Relaxed point defects in CuSi2N3 (Cmc21)

Each is one defect in a periodic cell, named by the atoms that it adds and removes. Nearby atoms may have rearranged, and its site needn't be the most stable one. Unless it was free, the lattice is the bulk crystal's, which may come from another functional.

One N vacancy (Cu16N47Si32, net moment 1 μB), relaxed in r2SCAN:
95
Lattice="0 10.6034 0 9.2141 -5.3017 0 0 15.905 -9.7326" pbc="T T T"
Si 7.669 15.042 -9.712
Si 1.546 15.093 -9.729
Cu 4.611 15.203 -9.661
Si 1.545 20.343 -9.712
Si 7.668 20.395 -9.729
Cu 4.603 20.505 -9.661
Cu 0 23.194 -9.644
Cu 0 17.743 -9.227
N 7.41 9.921 -7.993
N 2.753 12.545 -8.009
N 6.245 12.528 -8.011
N 1.804 15.222 -7.993
N 7.313 15.185 -8.008
N 2.969 17.83 -8.011
N 6.461 17.847 -8.009
N 1.901 20.487 -8.008
N 4.555 14.73 -7.689
N 4.66 20.032 -7.689
N 0 22.604 -7.705
Si 6.189 8.836 -7.3
Si 1.548 11.45 -7.311
Si 7.595 11.579 -7.344
Cu 0 14.032 -7.255
Si 3.025 14.137 -7.3
Si 6.089 14.144 -7.309
Si 7.666 16.751 -7.311
Si 1.619 16.881 -7.344
Si 3.125 19.446 -7.309
Cu 4.586 11.41 -7.247
Cu 4.628 16.712 -7.247
Cu 0 18.577 -7.075
N 7.406 6.041 -5.568
N 2.791 8.697 -5.578
N 6.454 8.693 -5.568
N 1.808 11.343 -5.568
N 7.344 11.343 -5.575
N 2.76 13.995 -5.568
N 6.423 13.998 -5.578
N 1.87 16.644 -5.575
N 0 9.124 -5.362
N 4.628 6.556 -5.258
N 4.586 11.858 -5.258
N 0 14.503 -5.271
Si 7.68 4.433 -4.899
Si 3.082 7.108 -4.864
Si 6.175 7.103 -4.869
Si 1.534 9.735 -4.899
Si 7.668 9.759 -4.877
Si 3.039 12.405 -4.869
Si 6.132 12.409 -4.864
Si 1.546 15.06 -4.877
Cu 4.606 9.899 -4.786
Cu 0 12.516 -4.786
Cu 4.608 15.201 -4.786
Cu 0 17.677 -4.85
N 6.451 1.913 -3.135
N 1.822 4.557 -3.133
N 7.409 4.563 -3.149
N 2.763 7.214 -3.135
N 6.448 7.213 -3.134
N 1.805 9.865 -3.149
N 7.392 9.859 -3.133
N 2.766 12.514 -3.134
N 0 6.718 -2.866
N 4.616 4.033 -2.848
N 4.598 9.334 -2.848
N 0 12.043 -2.803
Si 7.676 0.849 -2.44
Si 3.061 3.504 -2.441
Si 6.172 3.506 -2.442
Cu 4.612 5.995 -2.384
Si 1.539 6.151 -2.44
Si 7.675 6.164 -2.429
Cu 0 8.668 -2.353
Si 3.042 8.808 -2.442
Si 6.153 8.805 -2.441
Cu 4.602 11.296 -2.384
Si 1.539 11.466 -2.429
Cu 0 14.025 -2.297
N 6.424 -1.893 -0.705
N 7.425 0.738 -0.7
N 1.845 0.778 -0.684
N 2.79 3.408 -0.705
N 6.462 3.412 -0.706
N 1.789 6.039 -0.7
N 7.369 6.08 -0.684
N 2.752 8.713 -0.706
N 4.656 1.262 -0.459
N 4.558 6.564 -0.459
N 0 9.252 -0.416
N 0 3.792 -0.292
Si 3.126 1.821 -0.025
Si 6.193 1.814 -0.014
Si 3.021 7.115 -0.014
Si 6.088 7.123 -0.025
